Relaxed structures: P-3m1 ZrS2(0001) on I4/mmm K2HgO2(001)

6 cells of ZrS2(0001) on 5 of K2HgO2(001), with [11-20] along [010]; the film is strained by +4.8% and +0.9% in the plane and −1.6% along its normal. The learned potential PET-MAD placed the film on the substrate, for up to three pairs of terminations. DFT then relaxed up to 6 Å on each side of the interface, with the rest of the substrate held and the rest of the film rigid, and the same atoms of each slab alone.

The interface (15 Hg, 30 K, 30 O, 48 S and 24 Zr atoms), relaxed in r2SCAN+rVV10:
147
Lattice="3.856 0 0 0 19.2798 0 0 0 56" pbc="T T F"
K 1.935 1.931 7.05
K 1.935 5.787 7.05
K 1.935 9.643 7.05
K 1.935 13.499 7.05
K 1.935 17.355 7.05
O 0.008 0.003 7.471
O 0.008 3.859 7.471
O 0.008 7.715 7.471
O 0.008 11.571 7.471
O 0.008 15.427 7.471
Hg 0.004 0.003 9.446
Hg 0.004 3.859 9.446
Hg 0.004 7.715 9.446
Hg 0.004 11.571 9.446
Hg 0.004 15.427 9.446
O 3.851 -0.001 11.416
O 3.851 3.855 11.416
O 3.851 7.711 11.416
O 3.851 11.567 11.416
O 3.851 15.423 11.416
K 1.928 1.928 11.802
K 1.928 5.784 11.802
K 1.928 9.64 11.802
K 1.928 13.496 11.802
K 1.928 17.352 11.802
K 0 0 14.041
K 0 3.856 14.041
K 0 7.712 14.041
K 0 11.568 14.041
K 0 15.424 14.041
O 1.928 1.928 14.432
O 1.928 5.784 14.432
O 1.928 9.64 14.432
O 1.928 13.496 14.432
O 1.928 17.352 14.432
Hg 1.928 1.928 16.418
Hg 1.928 5.784 16.418
Hg 1.928 9.64 16.418
Hg 1.928 13.496 16.418
Hg 1.928 17.352 16.418
O 1.928 1.928 18.405
O 1.928 5.784 18.405
O 1.928 9.64 18.405
O 1.928 13.496 18.405
O 1.928 17.352 18.405
K 0 0 18.796
K 0 3.856 18.796
K 0 7.712 18.796
K 0 11.568 18.796
K 0 15.424 18.796
K 1.928 1.928 21.035
K 1.928 5.784 21.035
K 1.928 9.64 21.035
K 1.928 13.496 21.035
K 1.928 17.352 21.035
O 0 3.857 21.402
O 0 7.714 21.433
O 0.001 11.563 21.413
O 0.001 15.43 21.414
O 0.001 19.278 21.433
Hg 3.851 3.856 23.372
Hg 3.851 7.709 23.405
Hg 3.85 11.542 23.384
Hg 3.85 15.452 23.385
Hg 3.85 19.276 23.405
O 3.845 3.853 25.326
O 3.842 11.541 25.338
O 3.842 15.451 25.34
O 3.843 0.006 25.361
O 3.846 7.696 25.361
K 1.914 13.497 25.781
K 1.917 1.949 25.882
K 1.919 5.752 25.899
K 1.916 9.618 25.976
K 1.916 17.375 25.989
S 1.911 0.608 28.886
S 3.839 3.846 28.857
S 1.911 7.081 28.903
S 3.839 10.267 28.94
S 3.839 16.675 28.911
S 1.911 13.463 28.968
Zr 1.911 2.791 30.288
Zr 3.839 5.993 30.301
Zr 3.839 18.852 30.312
Zr 1.911 9.206 30.367
Zr 3.839 12.414 30.375
Zr 1.911 15.641 30.353
S 3.839 1.75 31.676
S 1.911 4.943 31.683
S 3.839 8.137 31.727
S 3.839 14.6 31.738
S 1.911 17.821 31.708
S 1.911 11.365 31.756
S 1.911 0.708 34.711
S 3.839 3.921 34.711
S 1.911 7.135 34.711
S 3.839 10.348 34.711
S 1.911 13.561 34.711
S 3.839 16.775 34.711
Zr 1.914 2.867 36.105
Zr 3.842 6.08 36.105
Zr 1.914 9.293 36.105
Zr 3.842 12.507 36.105
Zr 1.914 15.72 36.105
Zr 3.842 18.933 36.105
S 3.838 1.808 37.5
S 1.91 5.021 37.5
S 3.838 8.234 37.5
S 1.91 11.448 37.5
S 3.838 14.661 37.5
S 1.91 17.874 37.5
S 1.911 0.708 40.476
S 3.839 3.921 40.476
S 1.911 7.135 40.476
S 3.839 10.348 40.476
S 1.911 13.561 40.476
S 3.839 16.775 40.476
Zr 1.914 2.867 41.871
Zr 3.842 6.08 41.871
Zr 1.914 9.293 41.871
Zr 3.842 12.507 41.871
Zr 1.914 15.72 41.871
Zr 3.842 18.933 41.871
S 3.838 1.808 43.265
S 1.91 5.021 43.265
S 3.838 8.234 43.265
S 1.91 11.448 43.265
S 3.838 14.661 43.265
S 1.91 17.874 43.265
S 1.907 0.77 46.198
S 3.835 3.983 46.198
S 1.907 7.196 46.198
S 3.835 10.41 46.198
S 1.907 13.623 46.198
S 3.835 16.836 46.198
Zr 1.907 2.924 47.589
Zr 3.835 6.138 47.589
Zr 1.907 9.351 47.589
Zr 3.835 12.564 47.589
Zr 1.907 15.778 47.589
Zr 3.835 18.991 47.589
S 3.833 1.874 48.979
S 1.905 5.087 48.979
S 3.833 8.301 48.979
S 1.905 11.514 48.979
S 3.833 14.727 48.979
S 1.905 17.941 48.979

The strained slab of P-3m1 ZrS2(0001) alone (48 S and 24 Zr atoms), relaxed in r2SCAN+rVV10:
72
Lattice="3.856 0 0 0 19.2798 0 0 0 33.6" pbc="T T F"
S 1.911 0.628 6.81
S 3.838 3.841 6.81
S 1.91 7.053 6.81
S 3.839 10.266 6.81
S 1.91 13.48 6.809
S 3.838 16.694 6.81
Zr 1.914 2.783 8.201
Zr 3.837 5.996 8.201
Zr 1.911 9.209 8.202
Zr 3.834 12.421 8.201
Zr 1.91 15.635 8.201
Zr 3.837 18.849 8.2
S 3.839 1.732 9.59
S 1.909 4.947 9.59
S 3.838 8.16 9.59
S 1.91 11.373 9.59
S 3.837 14.585 9.59
S 1.91 17.799 9.59
S 1.913 0.697 12.522
S 3.841 3.91 12.522
S 1.913 7.124 12.522
S 3.841 10.337 12.522
S 1.913 13.55 12.522
S 3.841 16.764 12.522
Zr 1.915 2.856 13.917
Zr 3.843 6.069 13.917
Zr 1.915 9.283 13.917
Zr 3.843 12.496 13.917
Zr 1.915 15.709 13.917
Zr 3.843 18.922 13.917
S 3.84 1.797 15.311
S 1.912 5.01 15.311
S 3.84 8.223 15.311
S 1.912 11.437 15.311
S 3.84 14.65 15.311
S 1.912 17.863 15.311
S 1.913 0.697 18.288
S 3.841 3.91 18.288
S 1.913 7.124 18.288
S 3.841 10.337 18.288
S 1.913 13.55 18.288
S 3.841 16.764 18.288
Zr 1.915 2.856 19.682
Zr 3.843 6.069 19.682
Zr 1.915 9.283 19.682
Zr 3.843 12.496 19.682
Zr 1.915 15.709 19.682
Zr 3.843 18.922 19.682
S 3.84 1.797 21.076
S 1.912 5.01 21.076
S 3.84 8.223 21.076
S 1.912 11.437 21.076
S 3.84 14.65 21.076
S 1.912 17.863 21.076
S 1.909 0.759 24.01
S 3.837 3.972 24.01
S 1.909 7.185 24.01
S 3.837 10.399 24.01
S 1.909 13.612 24.01
S 3.837 16.825 24.01
Zr 1.909 2.913 25.401
Zr 3.837 6.127 25.401
Zr 1.909 9.34 25.401
Zr 3.837 12.553 25.401
Zr 1.909 15.767 25.401
Zr 3.837 18.98 25.401
S 3.835 1.863 26.791
S 1.907 5.077 26.791
S 3.835 8.29 26.791
S 1.907 11.503 26.791
S 3.835 14.716 26.791
S 1.907 17.93 26.791
